Relaxed structures from a DFT study of an adlayer of SiH3 on Si-terminated MnP-type RhSi(011) (axes b < a < c)

They can include metastable forms and reference structures, such as a clean host or a free molecule. Learned potentials proposed many of the starting structures, and made any amorphous part.

A slab (H3Rh48Si49), relaxed in rev-vdW-DF2 with the first 48 atoms held:
100
Lattice="13.2151 0 0 -5.5688 11.9845 0 0 0 25" pbc="T T F"
Si 12.645 1.027 6
Si 5.431 1.414 6
Si 7.949 4.023 6
Si 0.735 4.41 6
Si 3.253 7.019 6
Si 9.255 7.406 6
Si -1.443 10.016 6
Si 4.559 10.403 6
Rh 10.353 0.718 6.726
Rh 1.421 2.201 6.726
Rh 5.657 3.714 6.726
Rh 9.94 5.197 6.726
Rh 0.961 6.71 6.726
Rh 5.244 8.194 6.726
Rh -3.735 9.707 6.726
Rh 0.548 11.19 6.726
Rh 3.475 0.243 6.992
Rh 7.711 1.756 6.992
Rh -1.221 3.239 6.992
Rh 3.015 4.752 6.992
Rh 7.298 6.235 6.992
Rh -1.681 7.748 6.992
Rh 2.602 9.231 6.992
Rh 6.838 10.744 6.992
Si 3.701 2.543 7.718
Si 9.702 2.93 7.718
Si -0.995 5.539 7.718
Si 5.006 5.926 7.718
Si 7.524 8.535 7.718
Si 0.31 8.922 7.718
Si 2.828 11.531 7.718
Si -4.386 11.918 7.718
Si 0.161 2.173 8.795
Si 6.162 2.559 8.795
Si 8.68 5.169 8.795
Si 1.466 5.556 8.795
Si 3.984 8.165 8.795
Si -3.23 8.552 8.795
Si -0.712 11.161 8.795
Si 5.289 11.548 8.795
Rh 6.848 0.35 9.521
Rh 11.084 1.863 9.521
Rh 2.152 3.346 9.521
Rh 6.388 4.859 9.521
Rh -2.544 6.343 9.521
Rh 1.692 7.856 9.521
Rh 5.975 9.339 9.521
Rh -3.004 10.852 9.521
Rh 4.224 1.397 9.737
Rh 8.441 2.915 9.73
Rh -0.469 4.396 9.74
Rh 3.743 5.905 9.724
Rh 8.035 7.392 9.735
Rh -0.952 8.909 9.723
Rh 7.571 11.907 9.738
Rh 3.342 10.379 9.766
Si 9.125 0.718 10.477
Si 1.934 1.082 10.488
Si 4.435 3.703 10.487
Si 10.448 4.078 10.485
Si -0.272 6.704 10.463
Si 5.711 7.084 10.541
Si 8.255 9.696 10.485
Si 1.04 10.082 10.467
Si 2.348 6.779 11.618
Si 4.785 9.463 11.641
Si 5.633 0.479 11.661
Si 11.728 0.807 11.666
Si 0.94 3.458 11.66
Si 7.021 3.802 11.653
Si 9.427 6.459 11.654
Si -2.36 9.799 11.658
Rh -1.686 7.574 12.248
Rh 3.343 0.176 12.28
Rh 7.723 1.595 12.276
Rh -1.366 3.176 12.272
Rh 3.038 4.593 12.27
Rh 7.121 6.181 12.269
Rh 6.854 10.577 12.287
Rh 2.504 9.112 12.359
Rh 0.739 1.174 12.516
Rh 5.028 2.649 12.513
Rh 9.24 4.17 12.508
Rh 0.332 5.64 12.474
Rh 8.86 8.643 12.506
Rh -0.117 10.149 12.51
Rh 4.151 11.632 12.481
Rh 4.541 7.205 12.773
Si 9.956 1.956 13.036
Si -1.979 5.351 13.038
Si 0.52 7.929 13.009
Si -4.124 10.947 13.044
Si 1.849 11.361 13.044
Si 2.73 2.356 13.061
Si 5.276 4.938 13.062
Si 6.598 8.356 13.081
H 4.182 7.026 14.528
Si 3.108 8.269 14.5
H 1.992 7.545 15.215
H 3.673 9.26 15.465

A slab (H3Rh48Si49), relaxed in rev-vdW-DF2 with the first 48 atoms held:
100
Lattice="13.2151 0 0 -5.5688 11.9845 0 0 0 25" pbc="T T F"
Si 12.645 1.027 6
Si 5.431 1.414 6
Si 7.949 4.023 6
Si 0.735 4.41 6
Si 3.253 7.019 6
Si 9.255 7.406 6
Si -1.443 10.016 6
Si 4.559 10.403 6
Rh 10.353 0.718 6.726
Rh 1.421 2.201 6.726
Rh 5.657 3.714 6.726
Rh 9.94 5.197 6.726
Rh 0.961 6.71 6.726
Rh 5.244 8.194 6.726
Rh -3.735 9.707 6.726
Rh 0.548 11.19 6.726
Rh 3.475 0.243 6.992
Rh 7.711 1.756 6.992
Rh -1.221 3.239 6.992
Rh 3.015 4.752 6.992
Rh 7.298 6.235 6.992
Rh -1.681 7.748 6.992
Rh 2.602 9.231 6.992
Rh 6.838 10.744 6.992
Si 3.701 2.543 7.718
Si 9.702 2.93 7.718
Si -0.995 5.539 7.718
Si 5.006 5.926 7.718
Si 7.524 8.535 7.718
Si 0.31 8.922 7.718
Si 2.828 11.531 7.718
Si -4.386 11.918 7.718
Si 0.161 2.173 8.795
Si 6.162 2.559 8.795
Si 8.68 5.169 8.795
Si 1.466 5.556 8.795
Si 3.984 8.165 8.795
Si -3.23 8.552 8.795
Si -0.712 11.161 8.795
Si 5.289 11.548 8.795
Rh 6.848 0.35 9.521
Rh 11.084 1.863 9.521
Rh 2.152 3.346 9.521
Rh 6.388 4.859 9.521
Rh -2.544 6.343 9.521
Rh 1.692 7.856 9.521
Rh 5.975 9.339 9.521
Rh -3.004 10.852 9.521
Rh 4.212 1.399 9.734
Rh 8.44 2.917 9.724
Rh 3.748 5.915 9.737
Rh 8.047 7.389 9.737
Rh -0.951 8.908 9.73
Rh 3.354 10.389 9.74
Rh 7.566 11.897 9.724
Rh -0.481 4.387 9.766
Si 9.119 0.712 10.463
Si 1.888 1.091 10.54
Si 4.433 3.704 10.485
Si 10.431 4.09 10.467
Si -0.267 6.711 10.477
Si 5.758 7.074 10.489
Si 8.258 9.695 10.485
Si 1.056 10.071 10.485
Si 11.738 0.787 11.617
Si 0.961 3.47 11.64
Si 5.604 0.465 11.654
Si 7.031 3.806 11.659
Si 9.455 6.469 11.661
Si 2.335 6.799 11.666
Si 4.762 9.449 11.661
Si -2.372 9.793 11.653
Rh 7.706 1.581 12.249
Rh 3.297 0.189 12.268
Rh 3.03 4.584 12.285
Rh 7.166 6.168 12.28
Rh -1.67 7.587 12.276
Rh 2.456 9.168 12.272
Rh 6.859 10.584 12.268
Rh -1.319 3.12 12.357
Rh 5.036 2.649 12.505
Rh 9.274 4.155 12.511
Rh 0.328 5.638 12.48
Rh 4.562 7.166 12.516
Rh 8.85 8.641 12.512
Rh -0.152 10.162 12.508
Rh 4.155 11.631 12.474
Rh 0.715 1.211 12.774
Si 9.912 1.935 13.011
Si 5.267 4.954 13.043
Si -1.974 5.368 13.044
Si 0.563 7.947 13.036
Si 1.843 11.342 13.038
Si 2.774 2.363 13.081
Si 6.553 8.347 13.062
Si -4.118 10.929 13.059
H 0.35 1.018 14.527
Si -0.724 2.265 14.497
H 11.367 1.533 15.193
H -0.169 3.25 15.476

A slab (H3Rh48Si49), relaxed in rev-vdW-DF2 with the first 48 atoms held:
100
Lattice="13.2151 0 0 -5.5688 11.9845 0 0 0 25" pbc="T T F"
Si 12.645 1.027 6
Si 5.431 1.414 6
Si 7.949 4.023 6
Si 0.735 4.41 6
Si 3.253 7.019 6
Si 9.255 7.406 6
Si -1.443 10.016 6
Si 4.559 10.403 6
Rh 10.353 0.718 6.726
Rh 1.421 2.201 6.726
Rh 5.657 3.714 6.726
Rh 9.94 5.197 6.726
Rh 0.961 6.71 6.726
Rh 5.244 8.194 6.726
Rh -3.735 9.707 6.726
Rh 0.548 11.19 6.726
Rh 3.475 0.243 6.992
Rh 7.711 1.756 6.992
Rh -1.221 3.239 6.992
Rh 3.015 4.752 6.992
Rh 7.298 6.235 6.992
Rh -1.681 7.748 6.992
Rh 2.602 9.231 6.992
Rh 6.838 10.744 6.992
Si 3.701 2.543 7.718
Si 9.702 2.93 7.718
Si -0.995 5.539 7.718
Si 5.006 5.926 7.718
Si 7.524 8.535 7.718
Si 0.31 8.922 7.718
Si 2.828 11.531 7.718
Si -4.386 11.918 7.718
Si 0.161 2.173 8.795
Si 6.162 2.559 8.795
Si 8.68 5.169 8.795
Si 1.466 5.556 8.795
Si 3.984 8.165 8.795
Si -3.23 8.552 8.795
Si -0.712 11.161 8.795
Si 5.289 11.548 8.795
Rh 6.848 0.35 9.521
Rh 11.084 1.863 9.521
Rh 2.152 3.346 9.521
Rh 6.388 4.859 9.521
Rh -2.544 6.343 9.521
Rh 1.692 7.856 9.521
Rh 5.975 9.339 9.521
Rh -3.004 10.852 9.521
Rh 4.214 1.393 9.732
Rh 8.446 2.92 9.733
Rh -0.474 4.391 9.737
Rh 3.748 5.916 9.743
Rh 8.044 7.385 9.73
Rh -0.947 8.903 9.727
Rh 3.35 10.385 9.738
Rh 7.573 11.901 9.758
Si 9.12 0.705 10.474
Si 1.909 1.095 10.534
Si 4.428 3.7 10.481
Si 10.451 4.083 10.488
Si -0.264 6.697 10.482
Si 5.756 7.074 10.48
Si 8.266 9.686 10.467
Si 1.056 10.069 10.487
Si 11.711 0.819 11.596
Si -2.351 9.77 11.62
Si 5.618 0.459 11.654
Si 0.921 3.436 11.666
Si 7.015 3.789 11.662
Si 9.444 6.461 11.656
Si 2.314 6.785 11.666
Si 4.74 9.446 11.654
Rh 3.317 0.176 12.27
Rh 7.715 1.573 12.259
Rh -1.374 3.163 12.284
Rh 3.008 4.561 12.276
Rh 7.144 6.161 12.267
Rh -1.678 7.576 12.267
Rh 2.448 9.158 12.277
Rh 6.783 10.598 12.365
Rh 5.021 2.635 12.5
Rh 9.239 4.172 12.509
Rh 0.321 5.629 12.495
Rh 4.545 7.157 12.5
Rh 8.824 8.643 12.496
Rh -0.15 10.155 12.513
Rh 4.157 11.635 12.506
Rh 0.668 1.121 12.72
Si 9.922 1.969 13.012
Si 5.243 4.941 13.036
Si -1.979 5.346 13.049
Si 0.551 7.936 13.048
Si 1.848 11.335 13.048
Si 2.728 2.336 13.063
Si 6.537 8.322 13.071
Si -4.029 10.878 13.052
H 0.074 1.271 14.378
Si 6.859 11.82 14.416
H 11.202 0.443 15.033
H 7.562 11.092 15.528

A slab (H3Rh48Si49), relaxed in rev-vdW-DF2 with the first 48 atoms held:
100
Lattice="13.2151 0 0 -5.5688 11.9845 0 0 0 25" pbc="T T F"
Si 12.645 1.027 6
Si 5.431 1.414 6
Si 7.949 4.023 6
Si 0.735 4.41 6
Si 3.253 7.019 6
Si 9.255 7.406 6
Si -1.443 10.016 6
Si 4.559 10.403 6
Rh 10.353 0.718 6.726
Rh 1.421 2.201 6.726
Rh 5.657 3.714 6.726
Rh 9.94 5.197 6.726
Rh 0.961 6.71 6.726
Rh 5.244 8.194 6.726
Rh -3.735 9.707 6.726
Rh 0.548 11.19 6.726
Rh 3.475 0.243 6.992
Rh 7.711 1.756 6.992
Rh -1.221 3.239 6.992
Rh 3.015 4.752 6.992
Rh 7.298 6.235 6.992
Rh -1.681 7.748 6.992
Rh 2.602 9.231 6.992
Rh 6.838 10.744 6.992
Si 3.701 2.543 7.718
Si 9.702 2.93 7.718
Si -0.995 5.539 7.718
Si 5.006 5.926 7.718
Si 7.524 8.535 7.718
Si 0.31 8.922 7.718
Si 2.828 11.531 7.718
Si -4.386 11.918 7.718
Si 0.161 2.173 8.795
Si 6.162 2.559 8.795
Si 8.68 5.169 8.795
Si 1.466 5.556 8.795
Si 3.984 8.165 8.795
Si -3.23 8.552 8.795
Si -0.712 11.161 8.795
Si 5.289 11.548 8.795
Rh 6.848 0.35 9.521
Rh 11.084 1.863 9.521
Rh 2.152 3.346 9.521
Rh 6.388 4.859 9.521
Rh -2.544 6.343 9.521
Rh 1.692 7.856 9.521
Rh 5.975 9.339 9.521
Rh -3.004 10.852 9.521
Rh -0.471 4.386 9.733
Rh 3.742 5.923 9.716
Rh 8.046 7.385 9.719
Rh -0.949 8.917 9.738
Rh 3.348 10.379 9.726
Rh 7.572 11.908 9.736
Rh 4.233 1.423 9.771
Rh 8.437 2.912 9.761
Si 4.436 3.742 10.445
Si 9.142 0.696 10.458
Si 1.93 1.074 10.513
Si 10.454 4.08 10.47
Si -0.271 6.698 10.475
Si 5.758 7.072 10.477
Si 8.248 9.694 10.485
Si 1.064 10.058 10.468
Si 5.577 0.403 11.615
Si 11.708 0.789 11.666
Si 0.929 3.439 11.674
Si 6.933 3.838 11.687
Si 9.425 6.46 11.658
Si 2.311 6.746 11.66
Si 4.741 9.439 11.673
Si -2.405 9.785 11.669
Rh 3.047 4.527 12.211
Rh 7.135 6.165 12.228
Rh 2.44 9.131 12.243
Rh 3.296 0.148 12.32
Rh 7.629 1.578 12.329
Rh -1.386 3.161 12.262
Rh -1.686 7.564 12.259
Rh 6.818 10.563 12.264
Rh 0.712 1.171 12.531
Rh 5.013 2.556 12.525
Rh 9.208 4.148 12.464
Rh 0.317 5.615 12.488
Rh 4.521 7.123 12.456
Rh 8.821 8.629 12.501
Rh -0.162 10.128 12.483
Rh 4.108 11.634 12.492
Si 9.931 1.952 13.012
Si -2.004 5.333 13.023
Si 0.546 7.915 13.034
Si 2.719 2.345 13.111
Si 6.515 8.296 13.059
Si -4.17 10.922 13.066
Si 1.83 11.282 13.05
Si 5.219 4.947 13.315
Si 6.384 1.9 14.337
H 5.399 4.879 14.807
H 5.936 0.685 15.111
H 6.964 2.854 15.337

A slab (H3Rh48Si49), relaxed in rev-vdW-DF2 with the first 48 atoms held:
100
Lattice="13.2151 0 0 -5.5688 11.9845 0 0 0 25" pbc="T T F"
Si 12.645 1.027 6
Si 5.431 1.414 6
Si 7.949 4.023 6
Si 0.735 4.41 6
Si 3.253 7.019 6
Si 9.255 7.406 6
Si -1.443 10.016 6
Si 4.559 10.403 6
Rh 10.353 0.718 6.726
Rh 1.421 2.201 6.726
Rh 5.657 3.714 6.726
Rh 9.94 5.197 6.726
Rh 0.961 6.71 6.726
Rh 5.244 8.194 6.726
Rh -3.735 9.707 6.726
Rh 0.548 11.19 6.726
Rh 3.475 0.243 6.992
Rh 7.711 1.756 6.992
Rh -1.221 3.239 6.992
Rh 3.015 4.752 6.992
Rh 7.298 6.235 6.992
Rh -1.681 7.748 6.992
Rh 2.602 9.231 6.992
Rh 6.838 10.744 6.992
Si 3.701 2.543 7.718
Si 9.702 2.93 7.718
Si -0.995 5.539 7.718
Si 5.006 5.926 7.718
Si 7.524 8.535 7.718
Si 0.31 8.922 7.718
Si 2.828 11.531 7.718
Si -4.386 11.918 7.718
Si 0.161 2.173 8.795
Si 6.162 2.559 8.795
Si 8.68 5.169 8.795
Si 1.466 5.556 8.795
Si 3.984 8.165 8.795
Si -3.23 8.552 8.795
Si -0.712 11.161 8.795
Si 5.289 11.548 8.795
Rh 6.848 0.35 9.521
Rh 11.084 1.863 9.521
Rh 2.152 3.346 9.521
Rh 6.388 4.859 9.521
Rh -2.544 6.343 9.521
Rh 1.692 7.856 9.521
Rh 5.975 9.339 9.521
Rh -3.004 10.852 9.521
Rh 4.219 1.396 9.734
Rh 8.441 2.918 9.727
Rh -0.478 4.386 9.747
Rh 3.746 5.916 9.737
Rh 8.045 7.387 9.731
Rh -0.953 8.912 9.733
Rh 3.35 10.386 9.74
Rh 7.573 11.909 9.738
Si 9.12 0.708 10.469
Si 1.93 1.08 10.488
Si 4.428 3.704 10.487
Si 10.435 4.097 10.462
Si -0.282 6.714 10.465
Si 5.755 7.075 10.481
Si 8.254 9.692 10.486
Si 1.055 10.069 10.484
Si 0.951 3.453 11.626
Si 5.601 0.459 11.663
Si 11.709 0.777 11.655
Si 7.006 3.789 11.659
Si 9.451 6.45 11.665
Si 2.318 6.793 11.667
Si 4.744 9.445 11.665
Si -2.384 9.776 11.664
Rh 7.693 1.572 12.246
Rh 3.305 0.169 12.271
Rh -1.331 3.138 12.322
Rh 3.015 4.581 12.272
Rh 7.152 6.154 12.262
Rh -1.684 7.562 12.27
Rh 2.441 9.152 12.272
Rh 6.838 10.562 12.271
Rh 0.319 5.623 12.44
Rh 0.714 1.172 12.532
Rh 5.012 2.641 12.507
Rh 9.253 4.15 12.477
Rh 4.547 7.154 12.502
Rh 8.842 8.627 12.508
Rh -0.16 10.149 12.502
Rh 4.138 11.626 12.491
Si 9.904 1.939 13.011
Si 5.246 4.945 13.044
Si 6.54 8.328 13.046
Si -4.154 10.935 13.048
Si 1.829 11.328 13.041
Si 2.717 2.346 13.061
Si 0.541 7.925 13.055
Si -2.001 5.364 13.164
Si -0.897 3.508 14.571
H -1.734 4.939 14.841
H 0.423 3.943 15.127
H 11.569 2.745 15.625

A slab (H12Rh48Si52), relaxed in rev-vdW-DF2 with the first 48 atoms held:
112
Lattice="13.2151 0 0 -5.5688 11.9845 0 0 0 25" pbc="T T F"
Si 12.645 1.027 6
Si 5.431 1.414 6
Si 7.949 4.023 6
Si 0.735 4.41 6
Si 3.253 7.019 6
Si 9.255 7.406 6
Si -1.443 10.016 6
Si 4.559 10.403 6
Rh 10.353 0.718 6.726
Rh 1.421 2.201 6.726
Rh 5.657 3.714 6.726
Rh 9.94 5.197 6.726
Rh 0.961 6.71 6.726
Rh 5.244 8.194 6.726
Rh -3.735 9.707 6.726
Rh 0.548 11.19 6.726
Rh 3.475 0.243 6.992
Rh 7.711 1.756 6.992
Rh -1.221 3.239 6.992
Rh 3.015 4.752 6.992
Rh 7.298 6.235 6.992
Rh -1.681 7.748 6.992
Rh 2.602 9.231 6.992
Rh 6.838 10.744 6.992
Si 3.701 2.543 7.718
Si 9.702 2.93 7.718
Si -0.995 5.539 7.718
Si 5.006 5.926 7.718
Si 7.524 8.535 7.718
Si 0.31 8.922 7.718
Si 2.828 11.531 7.718
Si -4.386 11.918 7.718
Si 0.161 2.173 8.795
Si 6.162 2.559 8.795
Si 8.68 5.169 8.795
Si 1.466 5.556 8.795
Si 3.984 8.165 8.795
Si -3.23 8.552 8.795
Si -0.712 11.161 8.795
Si 5.289 11.548 8.795
Rh 6.848 0.35 9.521
Rh 11.084 1.863 9.521
Rh 2.152 3.346 9.521
Rh 6.388 4.859 9.521
Rh -2.544 6.343 9.521
Rh 1.692 7.856 9.521
Rh 5.975 9.339 9.521
Rh -3.004 10.852 9.521
Rh 8.439 2.901 9.719
Rh 3.743 5.897 9.719
Rh -0.953 8.894 9.719
Rh 7.566 11.89 9.719
Rh 4.212 1.404 9.794
Rh -0.484 4.4 9.794
Rh 8.035 7.396 9.794
Rh 3.339 10.392 9.794
Si 9.126 0.72 10.464
Si 4.429 3.716 10.464
Si -0.266 6.712 10.464
Si 8.253 9.708 10.464
Si 1.877 1.101 10.553
Si 10.397 4.097 10.553
Si 5.7 7.093 10.553
Si 1.005 10.089 10.553
Si 5.683 0.495 11.633
Si 11.794 0.833 11.607
Si 0.988 3.491 11.634
Si 7.097 3.828 11.606
Si 9.507 6.487 11.633
Si 2.402 6.825 11.607
Si 4.811 9.484 11.634
Si -2.295 9.82 11.606
Rh 7.755 1.637 12.281
Rh 3.059 4.632 12.282
Rh -1.637 7.629 12.281
Rh 6.882 10.624 12.281
Rh 3.41 0.165 12.39
Rh -1.285 3.162 12.392
Rh 7.233 6.157 12.39
Rh 2.538 9.155 12.392
Rh 5.059 2.668 12.48
Rh 0.363 5.665 12.48
Rh 8.882 8.661 12.48
Rh 4.186 11.658 12.48
Rh 0.783 1.235 12.819
Rh 9.302 4.232 12.82
Rh 4.606 7.227 12.819
Rh -0.09 10.224 12.819
Si 9.976 1.952 12.991
Si 5.28 4.947 12.99
Si 0.584 7.944 12.991
Si -4.112 10.94 12.99
Si 2.807 2.425 13.102
Si -1.89 5.423 13.102
Si 6.63 8.417 13.102
Si 1.934 11.415 13.101
Si -0.667 2.323 14.529
Si 7.847 5.315 14.528
Si 3.157 8.316 14.529
Si -1.544 11.309 14.529
H 0.396 1.054 14.56
H 8.917 4.053 14.56
H 4.219 7.047 14.56
H -0.476 10.046 14.56
H 11.429 1.607 15.247
H 6.728 4.592 15.242
H 2.037 7.6 15.249
H -2.662 10.588 15.245
H 4.597 0.306 15.501
H -0.089 3.301 15.501
H 8.417 6.296 15.502
H 3.736 9.294 15.5

A slab (H12Rh48Si52), relaxed in rev-vdW-DF2 with the first 48 atoms held:
112
Lattice="13.2151 0 0 -5.5688 11.9845 0 0 0 25" pbc="T T F"
Si 12.645 1.027 6
Si 5.431 1.414 6
Si 7.949 4.023 6
Si 0.735 4.41 6
Si 3.253 7.019 6
Si 9.255 7.406 6
Si -1.443 10.016 6
Si 4.559 10.403 6
Rh 10.353 0.718 6.726
Rh 1.421 2.201 6.726
Rh 5.657 3.714 6.726
Rh 9.94 5.197 6.726
Rh 0.961 6.71 6.726
Rh 5.244 8.194 6.726
Rh -3.735 9.707 6.726
Rh 0.548 11.19 6.726
Rh 3.475 0.243 6.992
Rh 7.711 1.756 6.992
Rh -1.221 3.239 6.992
Rh 3.015 4.752 6.992
Rh 7.298 6.235 6.992
Rh -1.681 7.748 6.992
Rh 2.602 9.231 6.992
Rh 6.838 10.744 6.992
Si 3.701 2.543 7.718
Si 9.702 2.93 7.718
Si -0.995 5.539 7.718
Si 5.006 5.926 7.718
Si 7.524 8.535 7.718
Si 0.31 8.922 7.718
Si 2.828 11.531 7.718
Si -4.386 11.918 7.718
Si 0.161 2.173 8.795
Si 6.162 2.559 8.795
Si 8.68 5.169 8.795
Si 1.466 5.556 8.795
Si 3.984 8.165 8.795
Si -3.23 8.552 8.795
Si -0.712 11.161 8.795
Si 5.289 11.548 8.795
Rh 6.848 0.35 9.521
Rh 11.084 1.863 9.521
Rh 2.152 3.346 9.521
Rh 6.388 4.859 9.521
Rh -2.544 6.343 9.521
Rh 1.692 7.856 9.521
Rh 5.975 9.339 9.521
Rh -3.004 10.852 9.521
Rh 4.204 1.397 9.73
Rh 3.754 5.899 9.73
Rh 8.027 7.389 9.73
Rh 7.578 11.891 9.73
Rh 8.439 2.908 9.771
Rh -0.482 4.385 9.771
Rh -0.953 8.901 9.771
Rh 3.341 10.377 9.771
Si 9.131 0.707 10.45
Si 10.444 4.084 10.45
Si -0.261 6.699 10.45
Si 1.052 10.077 10.45
Si 1.882 1.104 10.548
Si 4.468 3.67 10.547
Si 5.705 7.096 10.548
Si 8.291 9.662 10.548
Si 5.61 0.535 11.611
Si 11.772 0.819 11.611
Si 0.979 3.51 11.632
Si 7.03 3.865 11.633
Si 9.433 6.527 11.611
Si 2.38 6.81 11.61
Si 4.802 9.502 11.632
Si -2.362 9.857 11.633
Rh 3.329 0.243 12.277
Rh 3.077 4.62 12.276
Rh 7.153 6.236 12.277
Rh 6.9 10.612 12.276
Rh 7.663 1.659 12.397
Rh -1.288 3.155 12.396
Rh -1.729 7.652 12.396
Rh 2.534 9.146 12.394
Rh 9.277 4.181 12.481
Rh 0.318 5.681 12.48
Rh -0.115 10.174 12.481
Rh 4.142 11.673 12.481
Rh 0.737 1.25 12.829
Rh 5.082 2.694 12.828
Rh 4.56 7.242 12.829
Rh 8.905 8.685 12.829
Si 9.957 1.968 12.994
Si -1.975 5.365 12.994
Si 0.565 7.96 12.994
Si 1.848 11.357 12.994
Si 2.761 2.422 13.092
Si 5.292 5.024 13.091
Si 6.584 8.414 13.092
Si -4.1 11.015 13.092
Si 6.664 1.832 14.543
Si -0.715 2.318 14.542
Si -2.73 7.817 14.542
Si 3.1 8.304 14.54
H 0.352 1.068 14.577
H 5.08 2.27 14.577
H 4.176 7.063 14.578
H 8.903 8.261 14.577
H 6.479 0.508 15.249
H 11.376 1.588 15.241
H -2.919 6.489 15.239
H 1.974 7.565 15.229
H 7.321 2.756 15.518
H -0.16 3.301 15.522
H -2.071 8.733 15.523
H 3.641 9.287 15.527

A slab (H12Rh48Si52), relaxed in rev-vdW-DF2 with the first 48 atoms held:
112
Lattice="13.2151 0 0 -5.5688 11.9845 0 0 0 25" pbc="T T F"
Si 12.645 1.027 6
Si 5.431 1.414 6
Si 7.949 4.023 6
Si 0.735 4.41 6
Si 3.253 7.019 6
Si 9.255 7.406 6
Si -1.443 10.016 6
Si 4.559 10.403 6
Rh 10.353 0.718 6.726
Rh 1.421 2.201 6.726
Rh 5.657 3.714 6.726
Rh 9.94 5.197 6.726
Rh 0.961 6.71 6.726
Rh 5.244 8.194 6.726
Rh -3.735 9.707 6.726
Rh 0.548 11.19 6.726
Rh 3.475 0.243 6.992
Rh 7.711 1.756 6.992
Rh -1.221 3.239 6.992
Rh 3.015 4.752 6.992
Rh 7.298 6.235 6.992
Rh -1.681 7.748 6.992
Rh 2.602 9.231 6.992
Rh 6.838 10.744 6.992
Si 3.701 2.543 7.718
Si 9.702 2.93 7.718
Si -0.995 5.539 7.718
Si 5.006 5.926 7.718
Si 7.524 8.535 7.718
Si 0.31 8.922 7.718
Si 2.828 11.531 7.718
Si -4.386 11.918 7.718
Si 0.161 2.173 8.795
Si 6.162 2.559 8.795
Si 8.68 5.169 8.795
Si 1.466 5.556 8.795
Si 3.984 8.165 8.795
Si -3.23 8.552 8.795
Si -0.712 11.161 8.795
Si 5.289 11.548 8.795
Rh 6.848 0.35 9.521
Rh 11.084 1.863 9.521
Rh 2.152 3.346 9.521
Rh 6.388 4.859 9.521
Rh -2.544 6.343 9.521
Rh 1.692 7.856 9.521
Rh 5.975 9.339 9.521
Rh -3.004 10.852 9.521
Rh 8.452 2.894 9.731
Rh -0.479 4.406 9.749
Rh 3.743 5.898 9.715
Rh -0.954 8.9 9.718
Rh 3.323 10.371 9.746
Rh 4.219 1.396 9.787
Rh 8.027 7.388 9.776
Rh 7.566 11.893 9.764
Si 8.255 9.699 10.449
Si 1.924 1.096 10.472
Si 4.426 3.715 10.468
Si -0.267 6.705 10.461
Si 5.688 7.097 10.543
Si 9.171 0.667 10.563
Si 10.406 4.094 10.555
Si 1.001 10.094 10.553
Si 5.699 0.511 11.634
Si 11.764 0.888 11.635
Si 7.078 3.808 11.6
Si 9.487 6.496 11.629
Si 2.383 6.82 11.595
Si 4.778 9.578 11.6
Si -2.291 9.833 11.614
Si 0.947 3.481 11.651
Rh 7.786 1.626 12.293
Rh -1.362 3.241 12.301
Rh 3.043 4.636 12.274
Rh -1.651 7.633 12.268
Rh 3.445 0.154 12.415
Rh 7.196 6.17 12.365
Rh 2.532 9.175 12.356
Rh 6.817 10.67 12.428
Rh 0.796 1.181 12.524
Rh 5.041 2.667 12.486
Rh 0.352 5.671 12.483
Rh 8.859 8.688 12.477
Rh 9.245 4.271 12.809
Rh 4.579 7.242 12.82
Rh -0.075 10.218 12.843
Rh 4.235 11.707 12.854
Si 5.253 4.952 12.984
Si 0.574 7.943 13.001
Si 6.605 8.395 13.03
Si -4.092 10.958 13.011
Si 9.997 2.05 13.079
Si 2.739 2.414 13.07
Si -1.905 5.418 13.103
Si 1.916 11.429 13.118
Si 7.782 5.333 14.519
Si 3.024 8.214 14.486
Si -1.528 11.303 14.549
H 8.873 4.109 14.571
H 4.198 7.046 14.563
H -0.467 10.026 14.576
Si 5.911 11.048 14.586
H 4.296 11.338 14.621
H 1.878 7.374 15.025
H 6.649 4.601 15.203
H -2.636 10.573 15.273
H 12.064 0.164 15.411
H 4.627 0.29 15.522
H 8.305 6.331 15.502
H 5.88 9.821 15.458
H 3.382 9.153 15.591
